Relaxed surfaces of HfWC2 (R-3m)

Miller indices refer to the conventional cell with roughly a = 3.2 Å, c = 15.5 Å. A slab's termination, or an adsorbate's site, needn't be the most stable one. Unless it was free, the lattice is the bulk crystal's, which may come from another functional.

A (10-14) slab (8 C, 4 Hf and 4 W atoms), relaxed in RPBE with the first 8 atoms held:
16
Lattice="3.1897 0 0 0 6.3963 0 0 0 21.855" pbc="T T F"
W 0 0.017 9.798
C 1.595 1.559 9.838
Hf 0 3.215 9.798
C 1.595 4.871 9.758
C 0 0.065 12.017
W 1.595 1.608 12.057
C 0 3.15 12.097
Hf 1.595 4.806 12.057
C 0 3.339 7.465
C 0 6.36 7.479
Hf 1.595 1.623 7.586
W 1.595 4.865 7.738
W 0 3.156 14.117
Hf 0 0.002 14.269
C 1.595 1.661 14.376
C 1.595 4.682 14.39

A (10-14) slab (8 C, 4 Hf and 4 W atoms), relaxed in RPBE with the first 8 atoms held:
16
Lattice="3.1897 0 0 0 6.3963 0 0 0 21.855" pbc="T T F"
C 0 3.339 6.215
C 0 6.36 6.229
Hf 1.595 1.623 6.336
W 1.595 4.865 6.488
W 0 0.017 8.548
Hf 0 3.215 8.548
C 1.595 4.871 8.508
C 1.595 1.559 8.588
Hf 1.595 4.899 10.734
C 0 0.118 10.813
W 1.595 1.635 10.762
C 0 3.213 10.839
W 0 3.219 12.836
Hf 0 0.054 13.026
C 1.595 1.726 13.106
C 1.595 4.739 13.115

A (10-14) slab with H added as an adsorbate (16 C, 1 H, 8 Hf and 8 W atoms), relaxed in RPBE with the first 16 atoms held:
33
Lattice="6.3794 0 0 0 6.3963 0 0 0 21.855" pbc="T T F"
C 0 3.339 6.215
C 3.19 3.339 6.215
C 0 6.36 6.229
C 3.19 6.36 6.229
Hf 1.595 1.623 6.336
Hf 4.785 1.623 6.336
W 1.595 4.865 6.488
W 4.785 4.865 6.488
W 0 0.017 8.548
W 3.19 0.017 8.548
Hf 0 3.215 8.548
Hf 3.19 3.215 8.548
C 1.595 4.871 8.508
C 4.785 4.871 8.508
C 1.595 1.559 8.588
C 4.785 1.559 8.588
Hf 1.595 4.906 10.733
Hf 4.782 4.917 10.72
C 0 0.143 10.796
C 3.187 0.13 10.799
W 1.618 1.665 10.772
W 4.763 1.661 10.814
C 0.001 3.225 10.831
C 3.187 3.239 10.826
W 3.268 3.198 12.83
W 6.298 3.201 12.828
Hf 3.212 0.111 13
Hf 6.359 0.119 12.989
C 1.596 1.748 13.111
C 4.785 1.721 13.144
C 4.786 4.745 13.12
C 1.593 4.746 13.224
H 1.586 4.918 14.337

A (10-14) slab with H added as an adsorbate (16 C, 1 H, 8 Hf and 8 W atoms), relaxed in RPBE with the first 16 atoms held:
33
Lattice="6.3794 0 0 0 6.3963 0 0 0 21.855" pbc="T T F"
C 0 3.339 6.215
C 3.19 3.339 6.215
C 0 6.36 6.229
C 3.19 6.36 6.229
Hf 1.595 1.623 6.336
Hf 4.785 1.623 6.336
W 1.595 4.865 6.488
W 4.785 4.865 6.488
W 0 0.017 8.548
W 3.19 0.017 8.548
Hf 0 3.215 8.548
Hf 3.19 3.215 8.548
C 1.595 4.871 8.508
C 4.785 4.871 8.508
C 1.595 1.559 8.588
C 4.785 1.559 8.588
Hf 1.572 4.847 10.75
Hf 4.807 4.847 10.75
C 0 0.037 10.841
C 3.19 0.127 10.774
W 1.445 1.62 10.75
W 4.934 1.62 10.75
C 0 3.234 10.788
C 3.19 3.161 10.864
W 3.19 3.275 12.847
Hf 3.19 0.084 12.959
W 0 3.091 12.955
C 1.581 1.68 13.102
C 4.798 1.68 13.102
C 1.65 4.722 13.088
C 4.729 4.722 13.088
Hf 0 6.349 13.076
H 0 3.245 14.716

A (10-14) slab with H added as an adsorbate (16 C, 1 H, 8 Hf and 8 W atoms), relaxed in RPBE with the first 16 atoms held:
33
Lattice="6.3794 0 0 0 6.3963 0 0 0 21.855" pbc="T T F"
C 0 3.339 6.215
C 3.19 3.339 6.215
C 0 6.36 6.229
C 3.19 6.36 6.229
Hf 1.595 1.623 6.336
Hf 4.785 1.623 6.336
W 1.595 4.865 6.488
W 4.785 4.865 6.488
W 0 0.017 8.548
W 3.19 0.017 8.548
Hf 0 3.215 8.548
Hf 3.19 3.215 8.548
C 1.595 4.871 8.508
C 4.785 4.871 8.508
C 1.595 1.559 8.588
C 4.785 1.559 8.588
W 1.46 1.563 10.744
W 4.92 1.563 10.744
Hf 1.573 4.903 10.743
Hf 4.806 4.903 10.743
C 3.19 0.129 10.804
C 0 3.215 10.826
C 0 0.039 10.851
C 3.19 3.17 10.851
W 0 3.136 12.828
W 3.19 3.234 12.808
Hf 3.19 0.064 13.01
C 1.583 1.687 13.067
C 4.796 1.687 13.067
C 1.624 4.683 13.092
C 4.755 4.683 13.092
Hf 0 6.355 13.296
H 0 6.356 15.183

A (10-14) slab (16 C, 8 Hf and 8 W atoms), relaxed in RPBE with the first 16 atoms held:
32
Lattice="6.3794 0 0 0 6.3963 0 0 0 21.855" pbc="T T F"
C 0 3.339 6.215
C 3.19 3.339 6.215
C 0 6.36 6.229
C 3.19 6.36 6.229
Hf 1.595 1.623 6.336
Hf 4.785 1.623 6.336
W 1.595 4.865 6.488
W 4.785 4.865 6.488
W 0 0.017 8.548
W 3.19 0.017 8.548
Hf 0 3.215 8.548
Hf 3.19 3.215 8.548
C 1.595 4.871 8.508
C 4.785 4.871 8.508
C 1.595 1.559 8.588
C 4.785 1.559 8.588
Hf 1.601 4.896 10.73
Hf 4.778 4.895 10.73
C 0 0.137 10.801
C 3.19 0.07 10.819
W 1.697 1.618 10.761
W 4.681 1.619 10.761
C 0 3.18 10.847
C 3.189 3.241 10.821
W 0 3.215 12.826
W 3.19 3.203 12.83
Hf 3.19 0.021 13.046
Hf 0 0.064 12.999
C 1.598 1.71 13.099
C 4.781 1.71 13.1
C 1.587 4.725 13.11
C 4.791 4.724 13.11
